Relaxed crystal structures

BaZn2Al2 (P4/nmm), relaxed in r2SCAN:
{"group": "P4/nmm", "origin": 2, "cell": {"a": 4.487, "c": 11.161}, "sites": [["Ba", "2c", 0.25, 0.25, 0.247], ["Zn", "2a", 0.75, 0.25, 0], ["Zn", "2c", 0.25, 0.25, 0.6306], ["Al", "2b", 0.75, 0.25, 0.5], ["Al", "2c", 0.25, 0.25, 0.8771]]}

BaPt2Sb2 (P4/nmm), relaxed in r2SCAN:
{"group": "P4/nmm", "origin": 2, "cell": {"a": 4.797, "c": 10.578}, "sites": [["Ba", "2c", 0.25, 0.25, 0.2447], ["Pt", "2a", 0.75, 0.25, 0], ["Pt", "2c", 0.25, 0.25, 0.6188], ["Sb", "2b", 0.75, 0.25, 0.5], ["Sb", "2c", 0.25, 0.25, 0.8772]]}

BaHg2Tl2 (P4/nmm), relaxed in PBEsol:
{"group": "P4/nmm", "origin": 2, "cell": {"a": 4.943, "c": 12.206}, "sites": [["Ba", "2c", 0.25, 0.25, 0.2424], ["Hg", "2a", 0.75, 0.25, 0], ["Hg", "2c", 0.25, 0.25, 0.6371], ["Tl", "2b", 0.75, 0.25, 0.5], ["Tl", "2c", 0.25, 0.25, 0.87]]}

BaMg2Cd2 (P4/nmm), relaxed in r2SCAN:
{"group": "P4/nmm", "origin": 2, "cell": {"a": 4.888, "c": 12.374}, "sites": [["Ba", "2c", 0.25, 0.25, 0.2539], ["Mg", "2a", 0.75, 0.25, 0], ["Mg", "2c", 0.25, 0.25, 0.6268], ["Cd", "2b", 0.75, 0.25, 0.5], ["Cd", "2c", 0.25, 0.25, 0.8634]]}

BaHg2CdZn (P4/nmm), relaxed in r2SCAN:
{"group": "P4/nmm", "origin": 2, "cell": {"a": 4.685, "c": 12.221}, "sites": [["Ba", "2c", 0.25, 0.25, 0.2352], ["Zn", "2a", 0.75, 0.25, 0], ["Hg", "2c", 0.25, 0.25, 0.6448], ["Cd", "2b", 0.75, 0.25, 0.5], ["Hg", "2c", 0.25, 0.25, 0.8901]]}

BaPd2Sn2 (P4/nmm), relaxed in PBEsol:
{"group": "P4/nmm", "origin": 2, "cell": {"a": 4.711, "c": 10.702}, "sites": [["Ba", "2c", 0.25, 0.25, 0.2471], ["Pd", "2a", 0.75, 0.25, 0], ["Pd", "2c", 0.25, 0.25, 0.6285], ["Sn", "2b", 0.75, 0.25, 0.5], ["Sn", "2c", 0.25, 0.25, 0.8815]]}

BaPd2In2 (P4/nmm), relaxed in PBEsol:
{"group": "P4/nmm", "origin": 2, "cell": {"a": 4.781, "c": 10.497}, "sites": [["Ba", "2c", 0.25, 0.25, 0.237], ["Pd", "2a", 0.75, 0.25, 0], ["Pd", "2c", 0.25, 0.25, 0.6253], ["In", "2b", 0.75, 0.25, 0.5], ["In", "2c", 0.25, 0.25, 0.8817]]}

BaPd2Pb2 (P4/nmm), relaxed in PBEsol:
{"group": "P4/nmm", "origin": 2, "cell": {"a": 4.856, "c": 10.773}, "sites": [["Ba", "2c", 0.25, 0.25, 0.243], ["Pd", "2a", 0.75, 0.25, 0], ["Pd", "2c", 0.25, 0.25, 0.6304], ["Pb", "2b", 0.75, 0.25, 0.5], ["Pb", "2c", 0.25, 0.25, 0.884]]}

BaPt2Ge2 (P4/nmm), relaxed in r2SCAN:
{"group": "P4/nmm", "origin": 2, "cell": {"a": 4.525, "c": 10.225}, "sites": [["Ba", "2c", 0.25, 0.25, 0.2539], ["Pt", "2a", 0.75, 0.25, 0], ["Pt", "2c", 0.25, 0.25, 0.6184], ["Ge", "2b", 0.75, 0.25, 0.5], ["Ge", "2c", 0.25, 0.25, 0.8806]]}
